Relaxed structures: Os3Ga on amorphous HfSiO4

The learned potential PET-MAD made the oxide and the electrode by melting and quenching. DFT then relaxed the atoms toward forces of 0.1 eV/Å.

A periodic stack of oxide and electrode (Ga20Hf19O76Os59Si19), relaxed in r2SCAN:
193
Lattice="10.5 0 0 0 10.5 0 0 0 26.9848" pbc="T T T"
Si 3.582 3.967 0.008
O 3.184 5.553 0.003
Si 6.245 6.65 0.015
Si 6.758 3.657 0.105
O 2.968 8.244 0.216
Si 2.704 9.849 0.219
O 7.269 7.794 0.394
O 0.106 5.994 0.706
Si 10.144 10.361 0.822
O 6.628 10.483 0.836
Si 3.483 6.855 0.935
O 3.888 0.057 1.066
O 1.338 10.396 1.056
O 5.084 6.729 1.185
O 9.595 8.992 1.417
O 7.425 3.258 1.51
O 3.248 3.436 1.525
Si 5.323 0.101 1.821
O 9.814 1.155 1.758
Hf 7.732 8.8 2.019
O 0.509 3.364 2.088
O 2.678 6.76 2.324
Hf 0.537 5.351 2.529
Hf 8.942 2.993 2.726
Hf 1.173 1.415 2.762
O 5.343 1.377 2.771
O 5.515 9.278 2.817
Si 3.298 3.593 3.117
O 7.767 7.301 3.286
O 9.342 4.82 3.371
O 8.19 10.129 3.489
O 2.241 4.675 3.64
O 2.901 2.13 3.714
O 4.737 3.857 3.867
O 1.365 10.313 3.873
O 7.666 2.21 4.123
O 10.367 2.024 4.196
O 0.866 6.802 4.289
O 5.021 6.767 4.308
Hf 2.988 6.559 4.38
Si 7.815 0.669 4.603
Hf 4.987 1.774 4.673
Hf 5.149 8.947 4.79
Si 7.669 7.099 4.853
O 6.341 0.287 5.208
O 3.223 8.396 5.153
O 7.332 5.553 5.342
O 3.929 0.228 5.382
Hf 5.326 4.993 5.495
O 9.109 7.188 5.625
Hf 1.981 10.035 5.645
O 6.765 8.171 5.651
Si 10.149 1.796 5.803
Si 0.248 7.177 5.754
O 8.888 0.675 5.874
O 3.53 5.438 5.96
O 5.64 3.044 6.191
O 0.81 8.556 6.314
O 9.67 3.202 6.39
O 0.945 1.109 6.465
Hf 9.025 5.058 6.582
O 0.339 5.882 6.724
Ga 8.008 0.054 7.756
Ga 6.785 3.058 7.769
Os 7.781 7.853 8.432
Ga 5.278 8.161 8.733
Ga 5.369 5.118 8.937
Os 7.857 5.208 8.942
Ga 0.558 0.788 9.141
Ga 1.935 3.383 9.168
Os 8.364 1.97 9.376
Ga 10.148 4.634 9.407
Ga 1.571 7.58 9.518
Os 9.454 9.497 9.488
Ga 4.903 0.864 9.937
Os 6.958 9.871 10.019
Os 3.503 9.13 10.188
Os 6.309 2.997 10.331
Os 9.544 7.044 10.371
Os 4.076 6.536 10.464
Os 2.507 1.291 10.59
Os 3.822 3.833 10.611
Os 6.872 7.221 10.696
Os 0.101 2.64 10.888
Os 1.552 5.421 10.905
Os 0.742 9.363 11.318
Os 8.879 0.778 11.515
Os 8.454 4.147 11.513
Os 5.85 5.107 11.823
Os 8.604 8.803 11.969
Os 2.492 7.636 12.151
Os 4.505 1.988 12.362
Os 4.989 8.12 12.379
Os 6.309 10.391 12.417
Os 2.16 3.187 12.461
Os 3.339 10.176 12.484
Os 0.896 0.894 12.644
Os 3.502 5.355 12.735
Os 8.212 6.235 12.655
Os 6.96 2.609 12.756
Ga 0.178 4.926 12.956
Os 0.089 7.435 12.992
Os 9.526 2.599 13.387
Os 8.27 0.408 14.038
Os 7.062 8.542 14.079
Os 5.17 3.82 14.236
Ga 6.016 6.245 14.226
Os 1.705 9.193 14.201
Os 2.796 1.441 14.542
Os 3.487 7.227 14.589
Os 4.73 9.799 14.56
Os 7.786 4.163 14.68
Os 2.558 4.241 14.847
Os 6.005 1.44 14.862
Os 9.647 9.006 14.852
Os 9.077 6.331 15.044
Os 0.31 0.875 15.104
Os 0.024 4.129 15.399
Os 1.083 6.598 15.478
Os 8.564 2.103 15.91
Os 5.464 7.873 16.248
Os 4.488 5.39 16.341
Os 7.426 9.769 16.323
Os 3.848 2.836 16.494
Os 6.28 3.452 16.684
Os 7.196 5.932 16.705
Os 1.097 9.185 16.667
Os 1.966 1.095 17.04
Ga 3.701 9.793 16.952
Os 9.263 7.897 17.071
Os 2.032 4.83 17.233
Os 3.019 7.288 17.172
Ga 9.7 0.225 17.474
Os 0.171 2.738 17.543
Ga 9.827 5.401 17.5
Ga 6.394 1.14 17.572
Ga 8.26 3.566 18.211
Ga 7.141 8.126 18.345
Ga 0.846 7.208 18.368
Ga 2.537 2.869 18.724
Ga 4.795 7.696 18.88
O 8.867 3.962 20.141
O 2.134 2.194 20.504
O 9.086 6.688 20.485
Hf 0.051 2.737 20.556
O 10.025 0.895 20.657
Si 8.339 5.275 20.936
O 6.748 5.33 20.97
O 7.571 0.424 21.526
O 3.728 3.968 21.572
O 5.972 2.543 21.872
Si 2.68 2.837 21.92
Si 9.07 0.83 21.975
Si 9.718 6.886 22.004
O 0.798 7.112 22.129
Hf 5.539 4.463 22.27
Si 6.389 1.107 22.422
O 9.142 2.45 22.39
O 1.216 3.524 22.359
O 9.152 5.337 22.41
O 5.16 0.094 22.59
O 8.906 8.005 22.81
O 9.671 10.445 23.146
O 3.023 1.872 23.186
O 1.887 9.635 23.336
O 4.421 5.843 23.365
O 6.468 7.499 23.385
Hf 1.912 7.573 23.711
O 6.851 4.333 23.785
Hf 3.702 0.004 23.912
O 7.189 1.41 23.876
O 3.902 8.274 23.995
Si 5.072 7.113 24.094
Si 7.881 7.931 24.073
Hf 8.335 3.245 24.16
Hf 1.253 3.574 24.47
O 1.432 5.756 24.605
Hf 0.414 10.363 24.628
O 0.406 1.848 24.663
O 7.616 9.32 24.845
O 9.893 4.294 25.079
O 8.529 6.846 25.081
O 0.56 8.135 25.076
O 5.083 0.279 25.363
Hf 6.937 0.425 25.703
O 5.395 6.918 25.659
O 2.408 10.393 25.724
Hf 10.285 6.272 25.767
O 2.66 3.312 25.865
O 7.486 2.62 26.023
O 9.689 0.044 26.291
O 5.145 3.53 26.861
O 7.04 5.237 26.89

A periodic stack of oxide and electrode (Ga20Hf19O76Os59Si19), relaxed in r2SCAN:
193
Lattice="10.5 0 0 0 10.5 0 0 0 26.9106" pbc="T T T"
Si 8.36 6.71 0.023
O 3.003 0.082 0.178
O 5.314 1.339 0.198
Si 3.165 5.682 0.274
O 8.001 8.297 0.323
O 8.202 0.763 0.447
Hf 5.004 3.309 0.36
O 4.322 6.8 0.383
O 5.308 9.279 0.52
O 0.919 8.598 0.595
Si 4.449 0.169 0.901
Hf 1.188 0.221 1.03
O 3.242 4.327 1.249
O 1.731 6.266 1.184
Si 4.798 7.943 1.408
O 8.036 6.064 1.481
O 9.821 3.929 1.698
O 1.605 1.914 1.927
Hf 1.244 3.83 1.931
Si 8.351 0.819 2.071
O 5.811 4.063 2.052
O 3.506 8.36 2.247
O 9.951 0.498 2.342
O 5.981 7.525 2.359
O 4.415 0.417 2.46
Hf 8.09 4.221 2.621
Hf 7.812 8.067 2.6
O 7.563 10.003 2.581
O 7.898 2.219 2.695
Hf 1.569 7.759 2.681
O 1.659 9.803 2.855
O 10.06 7.919 3.168
Si 5.115 4.355 3.54
O 4.287 5.755 3.521
O 1.373 4.208 3.846
O 4.137 3.15 3.965
O 8.984 5.178 4.062
Hf 3.861 9.947 4.103
Hf 0.536 0.509 4.197
O 2.291 7.117 4.388
O 6.421 4.486 4.475
O 7.969 8.071 4.559
Si 3.882 6.781 4.732
O 0.006 2.242 4.843
O 4.561 8.226 4.801
Si 9.559 8.194 4.768
O 2.389 0.619 4.957
O 4.939 0.557 5.201
O 10.134 9.621 5.218
Si 0.898 3.536 5.26
Hf 3.853 2.146 5.612
Si 9.336 5.538 5.596
O 10.071 6.993 5.693
O 10.429 4.49 6.128
O 4.38 5.995 6.102
O 2.118 3.135 6.255
O 7.984 5.56 6.481
O 5.216 3.001 6.74
Hf 6.098 4.797 6.688
Ga 4.488 6.914 7.917
Ga 8.226 3.119 8.243
Ga 8.696 8.068 8.249
Ga 1.936 7.557 8.287
Ga 1.533 3.846 8.551
Os 8.231 5.636 8.693
Ga 5.578 2.536 8.818
Ga 1.926 0.184 8.865
Os 3.883 9.08 9.049
Os 6.352 7.868 9.3
Os 5.565 5.118 9.39
Os 0.334 6.021 9.404
Os 6.021 10.492 9.374
Os 0.156 8.904 9.5
Os 10.027 0.934 9.775
Os 9.905 3.642 10.051
Os 3.515 3.748 10.099
Os 3.233 6.264 10.159
Os 8.172 9.676 10.236
Os 7.79 1.859 10.326
Os 4.037 1.098 10.508
Os 1.625 2.025 10.639
Os 8.845 7.136 10.753
Os 7.609 4.73 10.992
Os 5.068 9.012 11.315
Os 2.337 9.643 11.32
Os 1.507 4.718 11.351
Os 0.957 7.411 11.434
Os 5.639 3.142 11.508
Os 5.866 6.642 11.601
Os 10.222 9.734 11.897
Os 6.314 0.641 12.029
Os 9.877 1.919 12.104
Os 3.376 7.457 12.397
Ga 4.13 5.023 12.499
Os 9.678 4.977 12.515
Os 3.252 2.595 12.62
Os 7.492 8.762 12.635
Os 7.816 3.048 12.848
Os 3.989 0.124 13.176
Os 1.411 0.782 13.237
Ga 7.446 5.991 13.412
Os 9.671 7.497 13.371
Os 0.973 3.327 13.566
Ga 8.66 0.243 13.673
Os 1.325 5.89 13.723
Os 1.55 8.732 13.76
Os 5.45 2.186 13.992
Os 5.381 7.958 14.026
Os 6.233 10.26 14.463
Os 3.188 4.372 14.733
Ga 5.387 5.58 15
Os 3.179 7.085 15.018
Os 7.408 3.867 15.14
Os 3.056 1.793 15.153
Os 9.581 2.02 15.168
Os 9.477 5.673 15.182
Os 7.791 7.929 15.413
Os 3.762 9.607 15.538
Os 10.447 8.151 15.745
Os 1.137 10.49 15.654
Os 0.888 4.006 15.93
Os 7.114 1.455 16.007
Os 9.114 10.193 16.246
Os 5.127 3.422 16.278
Os 5.2 7.546 16.658
Os 7.294 5.74 16.753
Os 3.052 5.582 17.122
Os 2.335 8.12 17.143
Ga 6.771 9.595 17.131
Ga 9.083 3.904 17.194
Ga 0.638 6.191 17.205
Ga 4.934 1.201 17.31
Ga 0.395 1.882 17.363
Ga 2.793 3.069 17.502
Os 2.534 0.463 17.703
Ga 0.343 9.594 18.048
Ga 5.276 5.389 18.139
Ga 4.387 9.296 18.197
O 2.918 0.349 20.149
O 2.086 8.288 20.346
O 4.387 2.652 20.586
O 1.606 2.615 20.664
Si 3.016 1.846 20.779
O 0.524 6.057 21.138
Si 1.864 6.955 21.171
O 3.216 6.047 21.266
O 7.339 2.332 21.542
Hf 2.44 9.69 21.78
Hf 5.654 3.172 21.978
O 10.084 3.777 22.183
O 0.597 10.362 22.231
Hf 0.56 2.057 22.269
O 2.836 1.338 22.418
O 5.594 5.294 22.355
Si 10.335 5.324 22.433
O 6.946 9.748 22.392
Si 3.987 5.535 22.58
O 1.751 7.744 22.684
O 4.297 9.418 22.659
O 8.98 6.087 22.88
Hf 7.507 1.02 22.981
O 3.586 3.992 22.97
O 5.425 1.634 23.162
Si 5.774 9.053 23.261
O 9.49 1.172 23.369
O 6.134 7.535 23.534
O 0.993 5.485 23.677
Hf 7.238 5.904 23.735
O 3.432 6.376 23.873
O 7.154 3.841 23.964
Si 1.836 6.881 24.126
Hf 3.917 0.643 24.229
O 1.058 2.614 24.167
O 2.2 10.145 24.227
Hf 0.118 10.098 24.272
O 5.636 9.885 24.719
Hf 2.639 3.917 24.785
O 8.778 9.562 24.91
O 7.328 1.445 25.004
O 0.844 7.964 24.977
O 3.632 2.313 25.259
Si 7.64 3.015 25.311
O 9.245 3.18 25.537
Si 0.22 2.558 25.622
O 7.574 6.19 25.631
O 2.072 6.268 25.859
O 0.314 0.947 26.018
O 4.027 4.728 26.005
Hf 7.335 10.017 26.167
O 1.235 3.539 26.422
O 6.787 3.598 26.536
O 9.943 6.495 26.64
Si 0.846 7.257 26.597

A periodic stack of oxide and electrode (Ga20Hf19O76Os59Si19), relaxed in r2SCAN:
193
Lattice="10.5 0 0 0 10.5 0 0 0 27.5669" pbc="T T T"
O 9.476 3.541 0.12
Hf 1.855 9.153 0.192
Si 8.954 8.894 0.344
O 3.925 9.841 0.283
O 2.057 3.12 0.506
Hf 7.683 4.108 0.685
O 5.753 7.729 0.719
O 8.625 10.46 0.663
O 1.44 0.351 1.013
O 4.434 1.718 1.24
Hf 0.339 4.398 1.156
O 2.83 7.786 1.603
O 8.652 7.979 1.629
O 7.258 2.124 1.696
Si 7.701 0.537 1.85
Hf 2.36 1.777 1.953
Hf 4.832 8.911 1.973
O 5.941 4.409 2.138
O 8.95 5.059 2.053
O 0.687 6.377 2.316
O 6.353 10.233 2.29
O 0.643 2.892 2.599
O 3.451 10.234 2.835
Hf 5.504 2.506 2.873
Si 1.889 7.332 2.856
Hf 9.25 6.78 3.051
O 8.704 0.489 3.167
O 3.571 3.002 3.286
O 1.268 8.792 3.372
O 4.869 7.666 3.585
Hf 5.663 5.678 3.778
O 7.388 6.511 3.902
Si 2.312 9.954 3.947
O 1.803 1.024 4.041
O 2.524 6.574 4.168
O 8.868 8.508 4.296
Hf 10.443 2.132 4.363
O 8.669 2.908 4.547
Si 8.831 10.111 4.55
O 5.163 1.386 4.573
O 6.197 3.82 4.584
O 10.137 5.972 4.878
O 10.049 0.357 5.258
Hf 3.2 2.546 5.263
O 2.903 9.434 5.322
O 7.451 10.085 5.438
O 1.197 3.193 5.476
Si 7.482 3.385 5.527
Hf 7.094 7.945 5.507
O 3.408 4.397 5.701
O 5.554 6.481 5.677
Hf 3.893 7.734 5.677
Hf 1.65 5.4 5.814
O 8.059 4.705 6.236
Hf 5.78 0.595 6.306
Si 9.248 5.797 6.279
O 5.426 8.998 6.327
O 7.047 2.191 6.532
O 8.455 7.17 6.647
O 4.015 1.554 6.848
O 2.577 6.8 6.779
O 0.001 5.29 7.19
Ga 4.33 1.697 8.747
Ga 7.884 2.265 8.795
Ga 5.058 5.359 8.808
Ga 9.841 8.951 8.995
Ga 9.819 4.939 9.102
Ga 3.098 3.84 9.469
Os 7.263 4.534 9.655
Ga 7.288 8.927 9.826
Os 6.233 0.699 10.122
Os 0.631 7.122 10.063
Os 9 0.482 10.235
Os 8.388 6.752 10.207
Os 3.074 6.486 10.259
Ga 1.031 0.516 10.396
Ga 10.12 2.716 10.617
Os 3.522 0.481 10.685
Os 5.34 3.197 10.688
Os 1.235 4.638 10.778
Os 5.678 6.568 10.971
Os 2.236 8.802 11.052
Os 5.281 9.11 11.38
Os 7.628 2.413 11.636
Os 10.223 9.003 11.666
Ga 2.53 2.475 11.894
Os 3.815 4.844 12.113
Os 7.593 5.13 12.07
Os 9.973 6.219 12.144
Os 7.626 7.725 12.5
Os 7.47 10.338 12.457
Os 5.308 1.208 12.582
Os 3.673 7.401 12.587
Os 9.831 0.956 12.774
Os 9.582 3.674 13.049
Ga 3.435 10.094 13.035
Os 5.855 3.535 13.326
Os 1.423 4.679 13.271
Os 5.775 6.172 13.553
Os 1.233 7.448 13.58
Os 5.663 8.825 13.86
Os 9.296 8.971 14.012
Os 1.129 9.974 14
Os 7.891 1.99 14.237
Os 1.072 2.235 14.313
Os 3.462 3.13 14.297
Os 3.29 5.839 14.618
Os 7.742 4.657 14.72
Ga 9.958 5.982 14.732
Os 7.607 7.368 15.133
Os 3.178 8.592 15.089
Os 3.047 0.773 15.281
Os 5.487 1.806 15.31
Os 7.376 10.095 15.315
Os 9.79 0.648 15.479
Os 9.694 3.28 15.731
Os 5.346 4.535 15.731
Os 1.577 4.331 15.903
Os 5.197 7.129 15.979
Os 1.48 6.965 16.171
Ga 5.019 9.907 16.474
Os 9.335 8.862 16.649
Os 1.367 9.647 16.617
Os 7.316 2.923 16.762
Os 1.231 1.857 16.933
Os 3.666 2.917 16.944
Os 7.34 5.656 17.085
Os 3.507 5.545 17.206
Os 9.915 5.706 17.227
Os 7.772 0.626 17.523
Os 6.892 8.385 17.546
Os 3.352 8.179 17.645
Ga 3.127 0.462 18.119
Ga 10.075 0.571 18.192
Os 5.468 1.582 18.312
Ga 0.345 3.708 18.25
Os 5.486 4.089 18.253
Ga 0.808 7.812 18.443
Ga 5.353 6.635 18.68
Ga 8.648 7.168 18.813
Ga 6.503 10.016 19.352
O 0.595 4.741 20.623
Hf 4.734 2.382 20.835
O 3.054 3.484 20.86
O 8.812 6.627 20.917
O 8.638 3.92 21.056
O 7.26 9.56 21.085
Si 9.623 5.185 21.241
Si 1.898 4.333 21.594
O 6.14 3.452 21.662
O 5.374 0.75 21.935
O 7.93 1.518 21.991
Si 7.662 3.124 22.082
Si 6.901 0.282 22.178
O 2.407 5.76 22.196
Hf 7.835 7.945 22.301
O 1.359 3.4 22.81
O 9.945 5.32 22.799
O 6.249 7.107 23.035
O 2.388 8.304 23.081
O 7.399 9.795 23.436
Si 2.4 6.741 23.479
O 7.992 3.568 23.612
O 9.22 7.652 23.651
O 2.078 1.091 23.82
O 3.816 3.067 23.786
Si 2.226 2.689 23.978
Si 9.964 6.265 24.087
O 3.848 6.459 24.236
Hf 2.872 9.842 24.224
Si 5.456 6.515 24.335
O 1.056 6.452 24.421
O 6.279 1.521 24.594
O 6.119 5.014 24.553
O 4.76 9.64 24.631
Si 7.684 4.436 24.929
O 8.91 5.501 25.125
Hf 6.453 10.25 25.246
Hf 5.07 3.019 25.287
O 1.728 3.293 25.407
O 5.913 7.349 25.653
O 2.1 9.291 25.861
O 4.028 1.538 26.218
O 7.158 3.563 26.214
O 3.946 4.252 26.483
Si 2.365 4.043 26.714
O 7.828 8.493 26.75
Si 6.708 7.291 27.078
O 6.174 0.388 27.152
O 1.407 5.26 27.233
O 7.36 5.887 27.434
Si 4.643 0.755 27.473
O 10.463 8.639 27.485
